Relaxed point defects in BaCuB2O5 (C2)

Each is one defect in a periodic cell, named by the atoms that it adds and removes. Nearby atoms may have rearranged, and its site needn't be the most stable one. Unless it was free, the lattice is the bulk crystal's, which may come from another functional.

One O vacancy (B16Ba8Cu8O39, net moment 6 μB), relaxed in r2SCAN:
71
Lattice="0.4303 9.1593 -3.9973 4.0955 -4.5797 -8.0004 -1.5134 -13.739 -15.9837" pbc="T T T"
Ba 2.061 -9.063 -23.389
B 3.091 -6.33 -21.777
Cu 2.073 -12.759 -21.693
O 3.34 -5.032 -21.476
O 1.929 -16.033 -21.402
O 1.886 -6.956 -21.384
O 0.501 -4.978 -21.275
O 3.13 -10.153 -21.098
B 0.685 -6.296 -21.018
O -0.262 -7.019 -20.38
Ba 1.575 -8.942 -19.304
O 0.429 -11.582 -18.308
B -0.53 -10.88 -17.665
B 2.67 -6.311 -17.687
O -0.357 -9.547 -17.433
O 2.892 -4.998 -17.428
Cu 1.501 -12.879 -17.337
O 3.301 -9.627 -17.32
O 1.46 -6.935 -17.289
O 0.064 -4.964 -17.255
Cu 1.492 -3.696 -17.274
O 3.34 -0.461 -17.218
B 0.254 -6.277 -16.951
B 3.561 -1.774 -16.944
O 2.619 -11.66 -16.329
O -0.705 -6.987 -16.322
O 2.64 -2.495 -16.262
Ba 1.341 -9.218 -15.378
Ba 1.37 -0.131 -15.319
O -0.122 -2.482 -14.503
O 0.043 -11.526 -14.251
O 3.089 -7.107 -14.326
B 2.103 -6.393 -13.767
Cu 1.008 -3.755 -13.818
B -0.96 -10.809 -13.702
O -0.737 -9.469 -13.458
O 0.849 -7.147 -13.541
O 2.209 -5.092 -13.455
B -0.414 -6.681 -13.411
O 2.899 -0.458 -13.231
B 3.18 -1.736 -12.798
O 2.409 -2.38 -11.932
Ba 4.05 4.628 -11.391
Ba 0.889 -0.045 -11.325
O 2.738 -7.108 -10.476
O 2.761 2.079 -10.406
O -0.518 -2.479 -10.35
B 1.803 -6.374 -9.83
B 1.833 2.816 -9.761
O 0.586 -7.018 -9.5
O 2.019 -5.07 -9.506
O 2.027 4.145 -9.528
Cu 0.626 -3.752 -9.43
Cu 3.827 0.879 -9.299
O 0.652 2.164 -9.339
O 3.91 -2.378 -9.242
O 2.453 -0.436 -9.147
B -0.58 -6.363 -9.044
B 2.67 -1.765 -8.935
O 1.711 -2.533 -8.37
Ba 0.383 0.039 -7.309
O 2.349 2.157 -6.468
B 1.418 2.844 -5.752
O 1.604 4.167 -5.482
Cu 0.193 -3.717 -5.353
Cu 0.176 5.44 -5.404
O 2.027 -0.351 -5.26
O 0.245 2.187 -5.341
B 2.224 -1.662 -5.028
O 1.306 -2.453 -4.411
Ba -0.074 0.074 -3.405
